Relaxed crystal structures

NaMnSeS (Pmmn), relaxed in r2SCAN:
{"group": "Pmmn", "origin": 2, "cell": {"a": 3.539, "b": 5.754, "c": 7.957}, "sites": [["Na", "2a", 0.25, 0.25, 0.1374], ["Mn", "2a", 0.25, 0.25, 0.6114], ["Se", "2b", 0.25, 0.75, 0.1705], ["S", "2b", 0.25, 0.75, 0.5849]]}

Na2Mn2OSe2 (I4/mmm), relaxed in r2SCAN:
{"group": "I4/mmm", "cell": {"a": 4.169, "c": 14.817}, "sites": [["Na", "4e", 0, 0, 0.3282], ["Mn", "4c", 0, 0.5, 0], ["Se", "4e", 0, 0, 0.1277], ["O", "2b", 0, 0, 0.5]]}

Na2Mn2OS2 (I4/mmm), relaxed in r2SCAN:
{"group": "I4/mmm", "cell": {"a": 4.094, "c": 14.196}, "sites": [["Na", "4e", 0, 0, 0.3245], ["Mn", "4c", 0, 0.5, 0], ["S", "4e", 0, 0, 0.1257], ["O", "2b", 0, 0, 0.5]]}

Na2Mn2SbAs (P4mm), relaxed in r2SCAN:
{"group": "P4mm", "cell": {"a": 4.311, "c": 7.289}, "sites": [["Mn", "2c", 0.5, 0, 0], ["As", "1a", 0, 0, 0.1984], ["Sb", "1b", 0.5, 0.5, 0.767], ["Na", "1a", 0, 0, 0.6235], ["Na", "1b", 0.5, 0.5, 0.3327]]}

NaMn2AsO (P4mm), relaxed in r2SCAN:
{"group": "P4mm", "cell": {"a": 3.94, "c": 5.789}, "sites": [["Mn", "2c", 0.5, 0, 0], ["As", "1a", 0, 0, 0.2743], ["O", "1b", 0.5, 0.5, 0.8726], ["Na", "1b", 0.5, 0.5, 0.4798]]}

NaMn2AsSe (P4mm), relaxed in r2SCAN:
{"group": "P4mm", "cell": {"a": 4.138, "c": 7.108}, "sites": [["Mn", "2c", 0.5, 0, 0], ["As", "1a", 0, 0, 0.2082], ["Se", "1b", 0.5, 0.5, 0.7929], ["Na", "1b", 0.5, 0.5, 0.3845]]}

NaMn2AsSe (I4mm), relaxed in r2SCAN:
{"group": "I4mm", "cell": {"a": 4.09, "c": 13.581}, "sites": [["Mn", "4b", 0, 0.5, 0.25], ["As", "2a", 0, 0, 0.3588], ["Se", "2a", 0, 0, 0.6376], ["Na", "2a", 0, 0, 0.9665]]}

NaMn2AsS (I4mm), relaxed in r2SCAN:
{"group": "I4mm", "cell": {"a": 4.031, "c": 13.223}, "sites": [["Mn", "4b", 0, 0.5, 0.25], ["As", "2a", 0, 0, 0.3637], ["S", "2a", 0, 0, 0.6484], ["Na", "2a", 0, 0, 0.9736]]}

NaMn2SbSe (I4mm), relaxed in r2SCAN:
{"group": "I4mm", "cell": {"a": 4.249, "c": 14.283}, "sites": [["Mn", "4b", 0, 0.5, 0.25], ["Sb", "2a", 0, 0, 0.3687], ["Se", "2a", 0, 0, 0.6491], ["Na", "2a", 0, 0, 0.9662]]}

NaMn2AsSe (P3m1), relaxed in r2SCAN:
{"group": "P3m1", "cell": {"a": 4.212, "c": 7.19}, "sites": [["Na", "1a", 0, 0, 0], ["As", "1b", "1/3", "2/3", 0.25], ["Mn", "1b", "1/3", "2/3", 0.5923], ["Se", "1c", "2/3", "1/3", 0.7185], ["Mn", "1c", "2/3", "1/3", 0.3552]]}
